Relaxed structures from a DFT study of S at the Σ3 (111)[1-10] symmetric tilt grain boundary in fcc Cu

They can include metastable forms and reference structures, such as a clean host or a free molecule. Learned potentials proposed many of the starting structures, and made any amorphous part.

A periodic cell (143 Cu and 1 S atoms), relaxed in r2SCAN with the first 12 atoms held:
144
Lattice="7.5851 -4.3793 0 7.5851 4.3793 0 0 0 24.7719" pbc="T T T"
Cu 5.057 -2.19 0
Cu 7.585 -2.19 0
Cu 10.113 -2.19 0
Cu 1.264 0 0
Cu 3.793 0 0
Cu 6.321 0 0
Cu 8.849 0 0
Cu 11.378 0 0
Cu 13.906 0 0
Cu 5.057 2.19 0
Cu 7.585 2.19 0
Cu 10.113 2.19 0
Cu 6.315 -2.916 2.064
Cu 8.844 -2.916 2.065
Cu 2.523 -0.727 2.064
Cu 5.051 -0.726 2.065
Cu 7.58 -0.726 2.066
Cu 10.109 -0.727 2.066
Cu 12.636 -0.727 2.066
Cu 3.788 1.464 2.064
Cu 6.316 1.463 2.066
Cu 8.844 1.462 2.064
Cu 11.371 1.463 2.065
Cu 7.579 3.652 2.065
Cu 7.574 -3.643 4.123
Cu 3.782 -1.454 4.126
Cu 6.31 -1.454 4.124
Cu 8.839 -1.453 4.127
Cu 11.368 -1.455 4.125
Cu 2.519 0.736 4.124
Cu 5.047 0.737 4.125
Cu 7.576 0.736 4.125
Cu 10.103 0.735 4.125
Cu 12.632 0.736 4.124
Cu 6.311 2.925 4.126
Cu 8.839 2.925 4.124
Cu 5.043 -2.182 6.187
Cu 7.571 -2.181 6.187
Cu 10.098 -2.182 6.187
Cu 1.249 0.009 6.184
Cu 3.776 0.008 6.187
Cu 6.306 0.008 6.182
Cu 8.834 0.01 6.188
Cu 11.363 0.009 6.182
Cu 13.892 0.009 6.186
Cu 5.041 2.198 6.188
Cu 7.57 2.199 6.187
Cu 10.098 2.2 6.186
Cu 6.3 -2.907 8.247
Cu 2.509 -0.719 8.249
Cu 5.041 -0.719 8.245
Cu 7.564 -0.715 8.245
Cu 10.095 -0.716 8.245
Cu 12.619 -0.718 8.245
Cu 3.774 1.472 8.247
Cu 6.3 1.47 8.245
Cu 8.83 1.47 8.247
Cu 11.361 1.469 8.245
Cu 8.829 -2.906 8.251
Cu 7.563 3.661 8.251
Cu 7.545 -3.626 10.295
Cu 3.783 -1.454 10.303
Cu 6.301 -1.445 10.309
Cu 8.825 -1.429 10.304
Cu 11.349 -1.446 10.31
Cu 5.033 0.739 10.309
Cu 7.559 0.748 10.31
Cu 10.094 0.747 10.309
Cu 12.62 0.74 10.309
Cu 2.519 0.752 10.294
Cu 6.282 2.926 10.304
Cu 8.825 2.917 10.294
Cu 5.033 -2.175 12.387
Cu 7.542 -2.144 12.386
Cu 10.1 -2.148 12.387
S 1.241 0.014 12.38
Cu 3.799 0.012 12.387
Cu 6.295 0.016 12.387
Cu 8.824 0.018 12.387
Cu 11.351 0.015 12.387
Cu 13.845 0.016 12.386
Cu 5.029 2.203 12.387
Cu 7.543 2.181 12.387
Cu 10.107 2.178 12.387
Cu 7.549 -3.628 14.476
Cu 3.784 -1.455 14.469
Cu 6.302 -1.446 14.464
Cu 8.825 -1.43 14.469
Cu 11.35 -1.446 14.463
Cu 5.033 0.739 14.464
Cu 7.56 0.748 14.463
Cu 10.094 0.746 14.464
Cu 12.62 0.74 14.464
Cu 2.522 0.751 14.479
Cu 6.283 2.927 14.469
Cu 8.828 2.915 14.479
Cu 6.302 -2.908 16.525
Cu 8.831 -2.907 16.522
Cu 2.511 -0.72 16.522
Cu 5.041 -0.72 16.527
Cu 7.564 -0.716 16.528
Cu 10.095 -0.717 16.527
Cu 12.62 -0.718 16.528
Cu 3.775 1.472 16.526
Cu 6.3 1.47 16.527
Cu 8.83 1.469 16.526
Cu 11.361 1.469 16.527
Cu 7.566 3.66 16.522
Cu 5.043 -2.181 18.584
Cu 7.573 -2.182 18.586
Cu 10.098 -2.181 18.585
Cu 1.251 0.008 18.588
Cu 3.777 0.009 18.586
Cu 6.306 0.009 18.59
Cu 8.834 0.009 18.585
Cu 11.362 0.009 18.59
Cu 13.894 0.008 18.586
Cu 5.041 2.199 18.585
Cu 7.57 2.199 18.585
Cu 10.098 2.199 18.586
Cu 7.576 -3.644 20.648
Cu 3.782 -1.454 20.646
Cu 6.31 -1.454 20.647
Cu 8.84 -1.453 20.647
Cu 11.367 -1.454 20.647
Cu 2.519 0.737 20.649
Cu 5.046 0.738 20.647
Cu 7.575 0.737 20.647
Cu 10.102 0.735 20.647
Cu 12.632 0.737 20.647
Cu 6.31 2.925 20.647
Cu 8.839 2.925 20.649
Cu 6.315 -2.916 22.707
Cu 8.844 -2.916 22.707
Cu 2.523 -0.726 22.707
Cu 5.051 -0.725 22.707
Cu 7.58 -0.726 22.707
Cu 10.108 -0.727 22.707
Cu 12.636 -0.727 22.706
Cu 3.787 1.465 22.709
Cu 6.316 1.464 22.707
Cu 8.842 1.462 22.709
Cu 11.371 1.463 22.707
Cu 7.579 3.653 22.707

A periodic cell (143 Cu and 1 S atoms), relaxed in r2SCAN with the first 12 atoms held:
144
Lattice="7.5851 -4.3793 0 7.5851 4.3793 0 0 0 24.7719" pbc="T T T"
Cu 5.057 -2.19 0
Cu 7.585 -2.19 0
Cu 10.113 -2.19 0
Cu 1.264 0 0
Cu 3.793 0 0
Cu 6.321 0 0
Cu 8.849 0 0
Cu 11.378 0 0
Cu 13.906 0 0
Cu 5.057 2.19 0
Cu 7.585 2.19 0
Cu 10.113 2.19 0
Cu 6.316 -2.916 2.065
Cu 8.844 -2.917 2.065
Cu 2.524 -0.728 2.065
Cu 5.051 -0.727 2.065
Cu 7.58 -0.727 2.065
Cu 10.109 -0.727 2.065
Cu 12.638 -0.729 2.066
Cu 3.789 1.463 2.065
Cu 6.316 1.463 2.066
Cu 8.846 1.463 2.066
Cu 11.372 1.462 2.066
Cu 7.581 3.652 2.066
Cu 7.574 -3.643 4.125
Cu 3.782 -1.453 4.126
Cu 6.31 -1.454 4.125
Cu 8.838 -1.454 4.125
Cu 11.366 -1.454 4.127
Cu 2.517 0.736 4.123
Cu 5.045 0.736 4.126
Cu 7.575 0.736 4.12
Cu 10.103 0.736 4.126
Cu 12.631 0.736 4.12
Cu 6.311 2.926 4.126
Cu 8.838 2.926 4.127
Cu 5.043 -2.183 6.186
Cu 7.565 -2.178 6.186
Cu 10.096 -2.178 6.188
Cu 1.245 0.009 6.188
Cu 3.775 0.01 6.186
Cu 6.308 0.009 6.186
Cu 8.83 0.013 6.185
Cu 11.362 0.012 6.186
Cu 13.885 0.01 6.185
Cu 5.042 2.201 6.185
Cu 7.567 2.197 6.186
Cu 10.096 2.196 6.185
Cu 8.814 -2.899 8.229
Cu 2.508 -0.734 8.229
Cu 5.05 -0.726 8.24
Cu 10.092 -0.702 8.241
Cu 3.785 1.479 8.229
Cu 7.55 3.654 8.241
Cu 6.303 -2.912 8.253
Cu 7.569 -0.719 8.253
Cu 12.616 -0.718 8.253
Cu 6.298 1.467 8.252
Cu 8.826 1.477 8.253
Cu 11.361 1.476 8.252
Cu 7.532 -3.634 10.321
Cu 3.785 -1.472 10.322
Cu 6.297 -1.446 10.322
Cu 8.809 -1.421 10.321
Cu 11.368 -1.424 10.322
Cu 5.064 0.742 10.322
Cu 7.562 0.743 10.322
Cu 10.091 0.743 10.322
Cu 12.619 0.743 10.322
Cu 6.298 2.933 10.322
Cu 8.813 2.91 10.322
S 2.503 0.744 10.372
Cu 5.027 -2.175 12.396
Cu 7.543 -2.165 12.411
Cu 10.088 -2.158 12.423
Cu 1.224 0.006 12.424
Cu 3.784 0.005 12.424
Cu 6.293 0.018 12.396
Cu 8.82 0.012 12.397
Cu 11.355 0.011 12.396
Cu 13.881 0.019 12.397
Cu 5.049 2.213 12.409
Cu 7.564 2.204 12.396
Cu 10.089 2.185 12.409
Cu 7.564 -3.634 14.466
Cu 3.769 -1.45 14.465
Cu 6.294 -1.444 14.474
Cu 8.825 -1.45 14.466
Cu 11.361 -1.449 14.465
Cu 2.508 0.742 14.466
Cu 5.037 0.746 14.465
Cu 7.563 0.742 14.464
Cu 10.092 0.735 14.472
Cu 12.621 0.743 14.464
Cu 6.306 2.936 14.472
Cu 8.831 2.929 14.465
Cu 6.306 -2.911 16.526
Cu 8.836 -2.912 16.529
Cu 2.513 -0.721 16.528
Cu 5.038 -0.719 16.527
Cu 7.57 -0.722 16.526
Cu 10.098 -0.724 16.527
Cu 12.625 -0.72 16.525
Cu 3.777 1.469 16.528
Cu 6.304 1.469 16.525
Cu 8.832 1.47 16.525
Cu 11.361 1.47 16.525
Cu 7.572 3.659 16.527
Cu 5.044 -2.182 18.585
Cu 7.573 -2.183 18.588
Cu 10.101 -2.183 18.59
Cu 1.252 0.007 18.59
Cu 3.779 0.008 18.59
Cu 6.308 0.008 18.585
Cu 8.837 0.009 18.585
Cu 11.363 0.009 18.585
Cu 13.893 0.006 18.585
Cu 5.043 2.198 18.588
Cu 7.57 2.198 18.585
Cu 10.099 2.197 18.588
Cu 7.574 -3.644 20.648
Cu 3.782 -1.455 20.649
Cu 6.31 -1.453 20.649
Cu 8.839 -1.453 20.648
Cu 11.367 -1.452 20.648
Cu 5.047 0.737 20.649
Cu 7.575 0.738 20.645
Cu 10.102 0.736 20.648
Cu 12.63 0.735 20.645
Cu 6.31 2.926 20.648
Cu 8.837 2.925 20.648
Cu 2.518 0.736 20.651
Cu 6.314 -2.917 22.706
Cu 8.842 -2.915 22.707
Cu 2.522 -0.727 22.708
Cu 5.05 -0.726 22.708
Cu 7.58 -0.725 22.707
Cu 10.108 -0.726 22.707
Cu 12.636 -0.727 22.707
Cu 3.787 1.464 22.708
Cu 6.316 1.464 22.707
Cu 8.844 1.463 22.707
Cu 11.371 1.462 22.708
Cu 7.579 3.652 22.707

A periodic cell (144 Cu and 1 S atoms), relaxed in r2SCAN with the first 12 atoms held:
145
Lattice="7.5851 -4.3793 0 7.5851 4.3793 0 0 0 24.7719" pbc="T T T"
Cu 5.057 -2.19 0
Cu 7.585 -2.19 0
Cu 10.113 -2.19 0
Cu 1.264 0 0
Cu 3.793 0 0
Cu 6.321 0 0
Cu 8.849 0 0
Cu 11.378 0 0
Cu 13.906 0 0
Cu 5.057 2.19 0
Cu 7.585 2.19 0
Cu 10.113 2.19 0
Cu 8.84 -2.912 2.047
Cu 2.523 -0.725 2.045
Cu 5.047 -0.721 2.044
Cu 10.107 -0.725 2.048
Cu 3.787 1.469 2.046
Cu 6.312 -2.913 2.051
Cu 7.576 -0.722 2.051
Cu 12.639 -0.723 2.052
Cu 6.317 1.468 2.051
Cu 8.844 1.464 2.052
Cu 11.372 1.463 2.054
Cu 7.58 3.657 2.051
Cu 7.568 -3.632 4.093
Cu 3.779 -1.451 4.089
Cu 6.292 -1.439 4.085
Cu 8.83 -1.444 4.091
Cu 11.371 -1.444 4.093
Cu 2.517 0.745 4.08
Cu 5.046 0.75 4.088
Cu 7.575 0.745 4.105
Cu 10.101 0.728 4.099
Cu 12.631 0.738 4.109
Cu 6.319 2.937 4.101
Cu 8.843 2.93 4.089
Cu 10.095 -2.162 6.118
Cu 7.524 -2.143 6.11
Cu 1.249 0.023 6.118
Cu 3.778 0.02 6.115
Cu 6.295 0.03 6.145
Cu 5.053 2.22 6.135
Cu 10.102 2.174 6.124
Cu 5.025 -2.179 6.151
Cu 8.822 0.01 6.166
Cu 11.364 0.008 6.169
Cu 13.902 0.024 6.17
Cu 7.594 2.224 6.151
Cu 8.738 -2.823 8.071
Cu 2.522 -0.784 8.102
Cu 3.776 1.488 8.14
Cu 6.276 -2.888 8.217
Cu 5.026 -0.727 8.18
Cu 7.532 -0.681 8.232
Cu 10.079 -0.712 8.222
Cu 12.648 -0.704 8.219
Cu 6.356 1.529 8.161
Cu 8.846 1.469 8.218
Cu 11.358 1.464 8.239
Cu 7.608 3.704 8.243
Cu 2.212 0.669 9.902
Cu 5.244 0.737 10.106
Cu 11.375 -1.344 10.226
Cu 7.474 -3.617 10.311
Cu 6.299 -1.455 10.306
Cu 3.765 -1.42 10.32
Cu 8.804 -1.434 10.303
Cu 7.617 0.744 10.304
Cu 10.1 0.756 10.318
Cu 12.603 0.767 10.308
Cu 8.816 2.888 10.305
Cu 6.326 2.957 10.309
S 3.584 1.157 11.407
Cu 5.087 -2.283 12.399
Cu 7.537 -2.161 12.407
Cu 1.305 0.035 12.375
Cu 6.319 0.018 12.401
Cu 11.382 0.013 12.413
Cu 13.95 0.006 12.408
Cu 8.781 0.062 12.404
Cu 10.096 2.135 12.416
Cu 7.606 2.231 12.402
Cu 5.155 2.269 12.529
Cu 9.947 -1.98 12.644
Cu 3.884 -0.32 12.846
Cu 7.596 -3.628 14.471
Cu 6.253 -1.443 14.476
Cu 10.087 0.667 14.492
Cu 12.651 0.679 14.498
Cu 7.56 0.76 14.489
Cu 6.357 2.937 14.528
Cu 8.878 2.935 14.471
Cu 11.383 -1.459 14.578
Cu 8.755 -1.429 14.582
Cu 2.507 0.74 14.591
Cu 5.086 0.756 14.618
Cu 3.773 -1.615 14.687
Cu 6.309 -2.918 16.535
Cu 8.849 1.457 16.537
Cu 8.826 -2.916 16.597
Cu 10.093 -0.75 16.596
Cu 2.516 -0.741 16.611
Cu 5.045 -0.739 16.616
Cu 7.544 -0.715 16.573
Cu 12.653 -0.746 16.592
Cu 11.37 1.388 16.624
Cu 3.784 1.453 16.619
Cu 6.334 1.475 16.605
Cu 7.597 3.66 16.551
Cu 5.052 -2.203 18.631
Cu 7.568 -2.187 18.622
Cu 10.101 -2.198 18.647
Cu 1.255 -0.001 18.633
Cu 6.313 0.003 18.639
Cu 8.837 0.001 18.619
Cu 11.372 -0.025 18.649
Cu 13.906 0.002 18.616
Cu 5.054 2.184 18.646
Cu 7.591 2.196 18.622
Cu 10.105 2.176 18.632
Cu 3.784 -0.008 18.653
Cu 7.579 -3.648 20.674
Cu 3.786 -1.468 20.681
Cu 6.312 -1.461 20.678
Cu 8.839 -1.46 20.675
Cu 11.372 -1.467 20.689
Cu 2.52 0.725 20.686
Cu 5.052 0.727 20.687
Cu 7.58 0.733 20.674
Cu 10.106 0.724 20.678
Cu 12.638 0.724 20.677
Cu 6.319 2.921 20.673
Cu 8.846 2.919 20.678
Cu 6.318 -2.921 22.722
Cu 8.845 -2.919 22.723
Cu 2.525 -0.732 22.725
Cu 5.053 -0.732 22.725
Cu 7.58 -0.729 22.721
Cu 10.109 -0.732 22.724
Cu 12.64 -0.732 22.723
Cu 3.788 1.457 22.725
Cu 6.319 1.461 22.723
Cu 8.846 1.46 22.722
Cu 11.374 1.456 22.724
Cu 7.583 3.649 22.721

A slab (144 Cu and 1 S atoms), relaxed in r2SCAN with the first 12 atoms held:
145
Lattice="7.5851 -4.3793 0 7.5851 4.3793 0 0 0 35.64" pbc="T T F"
Cu 5.057 -2.19 18.85
Cu 7.586 -2.19 18.85
Cu 10.114 -2.19 18.85
Cu 1.265 0 18.85
Cu 3.793 0 18.85
Cu 6.322 0 18.85
Cu 8.85 0 18.85
Cu 11.378 0 18.85
Cu 13.907 0 18.85
Cu 5.057 2.189 18.85
Cu 7.586 2.189 18.85
Cu 10.114 2.189 18.85
S 2.524 -0.726 4.84
Cu 1.189 0.044 6.418
Cu 3.864 0.044 6.416
Cu 10.112 2.107 6.416
Cu 5.068 -2.195 6.486
Cu 7.563 -2.168 6.494
Cu 10.112 -2.173 6.486
Cu 6.346 0.01 6.493
Cu 8.841 -0.026 6.493
Cu 11.383 -0.025 6.493
Cu 13.877 0.01 6.494
Cu 5.076 2.211 6.493
Cu 7.571 2.184 6.486
Cu 7.595 -3.654 8.509
Cu 3.781 -1.452 8.513
Cu 6.306 -1.453 8.529
Cu 8.85 -1.472 8.528
Cu 11.374 -1.471 8.528
Cu 2.527 0.721 8.513
Cu 5.043 0.725 8.507
Cu 7.594 0.74 8.529
Cu 10.111 0.746 8.507
Cu 12.63 0.741 8.529
Cu 6.332 2.926 8.528
Cu 8.858 2.927 8.513
Cu 6.326 -2.922 10.577
Cu 8.852 -2.92 10.586
Cu 2.529 -0.729 10.588
Cu 5.056 -0.729 10.586
Cu 7.586 -0.729 10.571
Cu 10.115 -0.724 10.578
Cu 12.643 -0.73 10.571
Cu 3.792 1.458 10.586
Cu 6.318 1.457 10.578
Cu 8.851 1.462 10.586
Cu 11.378 1.462 10.586
Cu 7.588 3.649 10.586
Cu 5.058 -2.19 12.647
Cu 7.585 -2.187 12.647
Cu 10.113 -2.186 12.646
Cu 1.263 0.002 12.65
Cu 3.792 0.002 12.65
Cu 6.322 -0.001 12.646
Cu 8.846 0 12.646
Cu 11.379 0.001 12.646
Cu 13.904 0 12.647
Cu 5.056 2.194 12.646
Cu 7.583 2.19 12.646
Cu 10.113 2.19 12.65
Cu 7.583 -3.647 14.713
Cu 3.792 -1.459 14.714
Cu 6.32 -1.458 14.716
Cu 8.848 -1.458 14.715
Cu 11.376 -1.459 14.715
Cu 2.527 0.732 14.714
Cu 5.057 0.732 14.712
Cu 7.584 0.732 14.715
Cu 10.112 0.73 14.712
Cu 12.64 0.731 14.716
Cu 6.319 2.92 14.715
Cu 8.847 2.92 14.714
Cu 6.319 -2.918 16.78
Cu 8.847 -2.919 16.778
Cu 2.527 -0.729 16.778
Cu 5.055 -0.728 16.779
Cu 7.583 -0.729 16.779
Cu 10.112 -0.729 16.782
Cu 12.64 -0.728 16.779
Cu 3.792 1.461 16.779
Cu 6.319 1.462 16.782
Cu 8.848 1.461 16.779
Cu 11.375 1.461 16.779
Cu 7.584 3.651 16.779
Cu 6.321 -2.92 20.919
Cu 8.85 -2.921 20.921
Cu 2.529 -0.731 20.92
Cu 5.057 -0.73 20.921
Cu 7.586 -0.731 20.922
Cu 10.114 -0.731 20.92
Cu 12.642 -0.731 20.922
Cu 3.793 1.459 20.921
Cu 6.322 1.459 20.92
Cu 8.85 1.459 20.921
Cu 11.378 1.459 20.921
Cu 7.586 3.649 20.921
Cu 7.585 -3.651 22.986
Cu 3.793 -1.461 22.986
Cu 6.321 -1.462 22.986
Cu 8.851 -1.462 22.986
Cu 11.379 -1.462 22.986
Cu 2.529 0.728 22.986
Cu 5.058 0.728 22.986
Cu 7.586 0.728 22.986
Cu 10.114 0.727 22.986
Cu 12.643 0.729 22.986
Cu 6.322 2.918 22.986
Cu 8.85 2.918 22.986
Cu 5.056 -2.191 25.052
Cu 7.585 -2.191 25.052
Cu 10.113 -2.192 25.052
Cu 1.263 -0.001 25.052
Cu 3.793 -0.001 25.052
Cu 6.321 -0.002 25.052
Cu 8.849 -0.002 25.052
Cu 11.377 -0.002 25.052
Cu 13.905 -0.002 25.052
Cu 5.056 2.188 25.052
Cu 7.585 2.188 25.052
Cu 10.113 2.187 25.052
Cu 6.318 -2.92 27.112
Cu 8.847 -2.92 27.112
Cu 2.526 -0.731 27.111
Cu 5.054 -0.731 27.112
Cu 7.582 -0.73 27.112
Cu 10.111 -0.73 27.111
Cu 12.639 -0.731 27.112
Cu 3.79 1.459 27.112
Cu 6.318 1.459 27.111
Cu 8.846 1.459 27.112
Cu 11.375 1.459 27.112
Cu 7.582 3.649 27.112
Cu 7.585 -3.652 29.155
Cu 3.792 -1.462 29.155
Cu 6.32 -1.462 29.154
Cu 8.849 -1.462 29.154
Cu 11.377 -1.462 29.154
Cu 2.528 0.728 29.155
Cu 5.056 0.728 29.154
Cu 7.584 0.728 29.154
Cu 10.113 0.728 29.154
Cu 12.641 0.728 29.154
Cu 6.321 2.918 29.154
Cu 8.849 2.917 29.155

A slab (144 Cu and 1 S atoms), relaxed in r2SCAN with the first 12 atoms held:
145
Lattice="7.5851 -4.3793 0 7.5851 4.3793 0 0 0 35.64" pbc="T T F"
Cu 5.057 -2.19 18.85
Cu 7.586 -2.19 18.85
Cu 10.114 -2.19 18.85
Cu 1.265 0 18.85
Cu 3.793 0 18.85
Cu 6.322 0 18.85
Cu 8.85 0 18.85
Cu 11.378 0 18.85
Cu 13.907 0 18.85
Cu 5.057 2.189 18.85
Cu 7.586 2.189 18.85
Cu 10.114 2.189 18.85
S 2.526 0.733 4.808
Cu 10.109 -2.116 6.403
Cu 1.199 -0.032 6.402
Cu 3.849 -0.032 6.403
Cu 5.074 -2.204 6.496
Cu 7.569 -2.18 6.479
Cu 6.342 -0.008 6.497
Cu 8.842 0.029 6.495
Cu 11.378 0.029 6.495
Cu 13.878 -0.008 6.495
Cu 5.064 2.199 6.479
Cu 7.56 2.176 6.495
Cu 10.11 2.179 6.479
Cu 7.591 -3.658 8.511
Cu 6.331 -1.465 8.525
Cu 8.86 -1.459 8.511
Cu 11.36 -1.459 8.511
Cu 3.794 -1.444 8.512
Cu 2.526 0.732 8.492
Cu 5.045 0.721 8.511
Cu 7.582 0.733 8.541
Cu 10.11 0.747 8.524
Cu 12.638 0.733 8.541
Cu 6.305 2.915 8.524
Cu 8.84 2.936 8.511
Cu 6.322 -2.921 10.581
Cu 8.851 -2.92 10.573
Cu 2.527 -0.727 10.574
Cu 5.061 -0.732 10.583
Cu 7.587 -0.729 10.581
Cu 10.113 -0.724 10.583
Cu 12.639 -0.731 10.582
Cu 3.79 1.46 10.574
Cu 6.319 1.46 10.581
Cu 8.849 1.463 10.582
Cu 11.377 1.462 10.582
Cu 7.58 3.648 10.583
Cu 5.054 -2.19 12.65
Cu 7.584 -2.188 12.644
Cu 10.112 -2.187 12.642
Cu 1.261 0.001 12.642
Cu 3.791 0.001 12.642
Cu 6.32 0.003 12.65
Cu 8.846 0.001 12.649
Cu 11.378 0.002 12.649
Cu 13.903 0.003 12.649
Cu 5.053 2.19 12.644
Cu 7.584 2.189 12.649
Cu 10.112 2.193 12.644
Cu 7.583 -3.648 14.714
Cu 3.789 -1.458 14.714
Cu 6.319 -1.459 14.711
Cu 8.847 -1.459 14.714
Cu 11.375 -1.459 14.714
Cu 2.526 0.731 14.709
Cu 5.053 0.732 14.714
Cu 7.583 0.732 14.718
Cu 10.111 0.732 14.709
Cu 12.639 0.731 14.718
Cu 6.318 2.92 14.709
Cu 8.847 2.922 14.714
Cu 6.319 -2.917 16.779
Cu 8.847 -2.919 16.778
Cu 2.525 -0.728 16.779
Cu 5.054 -0.729 16.778
Cu 7.582 -0.729 16.779
Cu 10.111 -0.728 16.779
Cu 12.64 -0.73 16.779
Cu 3.789 1.461 16.779
Cu 6.318 1.462 16.779
Cu 8.848 1.461 16.779
Cu 11.374 1.461 16.779
Cu 7.582 3.65 16.779
Cu 6.322 -2.92 20.921
Cu 8.851 -2.92 20.921
Cu 2.53 -0.73 20.922
Cu 5.058 -0.73 20.921
Cu 7.586 -0.73 20.921
Cu 10.115 -0.73 20.921
Cu 12.643 -0.73 20.921
Cu 3.794 1.459 20.922
Cu 6.322 1.46 20.921
Cu 8.851 1.46 20.922
Cu 11.378 1.459 20.922
Cu 7.586 3.649 20.921
Cu 7.587 -3.65 22.987
Cu 3.795 -1.46 22.988
Cu 6.324 -1.461 22.988
Cu 8.852 -1.461 22.987
Cu 11.38 -1.46 22.987
Cu 2.53 0.729 22.988
Cu 5.059 0.729 22.987
Cu 7.587 0.729 22.987
Cu 10.116 0.729 22.988
Cu 12.644 0.729 22.987
Cu 6.323 2.919 22.988
Cu 8.852 2.919 22.987
Cu 5.058 -2.19 25.054
Cu 7.587 -2.19 25.055
Cu 10.115 -2.189 25.054
Cu 1.266 0 25.054
Cu 3.794 0 25.054
Cu 6.323 0 25.054
Cu 8.851 0 25.053
Cu 11.379 0 25.053
Cu 13.908 0 25.054
Cu 5.058 2.19 25.054
Cu 7.587 2.19 25.053
Cu 10.115 2.19 25.054
Cu 6.32 -2.918 27.114
Cu 8.849 -2.918 27.115
Cu 2.528 -0.728 27.114
Cu 5.056 -0.728 27.114
Cu 7.585 -0.729 27.114
Cu 10.113 -0.728 27.114
Cu 12.641 -0.728 27.114
Cu 3.792 1.461 27.114
Cu 6.32 1.461 27.114
Cu 8.848 1.462 27.114
Cu 11.377 1.462 27.114
Cu 7.584 3.651 27.114
Cu 7.587 -3.65 29.158
Cu 3.794 -1.459 29.157
Cu 6.322 -1.46 29.158
Cu 8.851 -1.46 29.158
Cu 11.379 -1.46 29.157
Cu 2.53 0.73 29.159
Cu 5.058 0.73 29.157
Cu 7.586 0.73 29.157
Cu 10.115 0.73 29.157
Cu 12.643 0.73 29.158
Cu 6.322 2.919 29.157
Cu 8.851 2.92 29.157

A slab (143 Cu and 1 S atoms), relaxed in r2SCAN with the first 12 atoms held:
144
Lattice="7.5851 -4.3793 0 7.5851 4.3793 0 0 0 35.64" pbc="T T F"
Cu 5.057 -2.19 18.85
Cu 7.586 -2.19 18.85
Cu 10.114 -2.19 18.85
Cu 1.265 0 18.85
Cu 3.793 0 18.85
Cu 6.322 0 18.85
Cu 8.85 0 18.85
Cu 11.378 0 18.85
Cu 13.907 0 18.85
Cu 5.057 2.189 18.85
Cu 7.586 2.189 18.85
Cu 10.114 2.189 18.85
Cu 5.056 -2.189 6.48
Cu 7.584 -2.189 6.48
Cu 10.113 -2.189 6.48
Cu 1.263 0 6.48
Cu 3.792 0 6.48
Cu 6.32 0 6.48
Cu 8.848 0 6.481
Cu 11.377 0.001 6.481
Cu 13.905 0 6.481
Cu 5.056 2.19 6.481
Cu 7.584 2.19 6.481
Cu 10.113 2.19 6.481
Cu 7.583 -3.649 8.522
Cu 3.791 -1.459 8.522
Cu 6.319 -1.459 8.523
Cu 8.848 -1.459 8.522
Cu 11.376 -1.459 8.522
Cu 2.527 0.731 8.522
Cu 5.055 0.731 8.522
Cu 7.583 0.731 8.523
Cu 10.112 0.731 8.523
Cu 12.64 0.731 8.522
Cu 6.319 2.921 8.523
Cu 8.847 2.92 8.522
Cu 6.322 -2.92 10.582
Cu 8.851 -2.92 10.581
Cu 2.529 -0.731 10.582
Cu 5.058 -0.73 10.582
Cu 7.586 -0.73 10.582
Cu 10.115 -0.731 10.582
Cu 12.643 -0.73 10.582
Cu 3.794 1.459 10.582
Cu 6.322 1.459 10.582
Cu 8.85 1.459 10.582
Cu 11.379 1.459 10.582
Cu 7.587 3.649 10.582
Cu 5.058 -2.19 12.647
Cu 7.586 -2.19 12.647
Cu 10.114 -2.191 12.649
Cu 1.266 0 12.649
Cu 3.793 0 12.648
Cu 6.322 0 12.647
Cu 8.85 -0.001 12.647
Cu 11.379 -0.001 12.647
Cu 13.908 0 12.647
Cu 5.058 2.189 12.647
Cu 7.587 2.189 12.647
Cu 10.115 2.189 12.647
Cu 7.584 -3.649 14.715
Cu 3.791 -1.46 14.714
Cu 6.32 -1.459 14.714
Cu 8.848 -1.459 14.715
Cu 11.377 -1.459 14.714
Cu 2.528 0.73 14.718
Cu 5.056 0.731 14.714
Cu 7.584 0.731 14.712
Cu 10.113 0.73 14.713
Cu 12.641 0.73 14.712
Cu 6.32 2.92 14.713
Cu 8.848 2.92 14.714
Cu 6.319 -2.919 16.778
Cu 8.847 -2.918 16.781
Cu 2.527 -0.73 16.781
Cu 5.055 -0.729 16.778
Cu 7.583 -0.728 16.778
Cu 10.113 -0.729 16.779
Cu 12.641 -0.729 16.778
Cu 3.792 1.461 16.781
Cu 6.321 1.461 16.778
Cu 8.848 1.46 16.778
Cu 11.377 1.459 16.778
Cu 7.584 3.65 16.779
Cu 6.322 -2.92 20.92
Cu 8.85 -2.92 20.919
Cu 2.53 -0.733 20.919
Cu 5.059 -0.731 20.919
Cu 7.586 -0.73 20.92
Cu 10.116 -0.73 20.922
Cu 12.645 -0.731 20.921
Cu 3.796 1.46 20.919
Cu 6.323 1.461 20.92
Cu 8.852 1.458 20.921
Cu 11.379 1.458 20.92
Cu 7.587 3.648 20.921
Cu 7.585 -3.65 22.986
Cu 3.794 -1.46 22.987
Cu 6.322 -1.46 22.987
Cu 8.85 -1.458 22.986
Cu 11.379 -1.458 22.988
Cu 2.529 0.73 22.977
Cu 5.058 0.729 22.986
Cu 7.585 0.73 22.982
Cu 10.114 0.733 22.99
Cu 12.642 0.731 22.982
Cu 6.32 2.919 22.988
Cu 8.849 2.918 22.988
Cu 10.115 -2.188 25.043
Cu 1.264 -0.002 25.045
Cu 3.795 -0.002 25.046
Cu 5.065 -2.195 25.053
Cu 7.588 -2.191 25.05
Cu 6.331 -0.004 25.052
Cu 8.851 0.009 25.053
Cu 11.379 0.007 25.053
Cu 13.899 -0.005 25.053
Cu 5.057 2.186 25.053
Cu 7.582 2.186 25.053
Cu 10.116 2.195 25.059
Cu 6.337 -2.933 27.115
Cu 8.856 -2.921 27.089
Cu 2.529 -0.713 27.106
Cu 5.067 -0.735 27.097
Cu 7.604 -0.74 27.113
Cu 10.116 -0.725 27.099
Cu 12.628 -0.741 27.114
Cu 6.31 1.445 27.116
Cu 3.785 1.456 27.098
Cu 8.851 1.477 27.116
Cu 11.384 1.478 27.116
Cu 7.58 3.644 27.099
Cu 6.33 -1.467 29.132
Cu 10.119 0.719 29.136
Cu 6.327 2.914 29.136
Cu 7.595 -3.656 29.16
Cu 3.803 -1.473 29.174
Cu 8.857 -1.463 29.155
Cu 11.385 -1.458 29.162
Cu 5.062 0.725 29.167
Cu 7.589 0.724 29.155
Cu 12.65 0.725 29.155
Cu 8.848 2.906 29.173
S 2.568 0.637 29.443
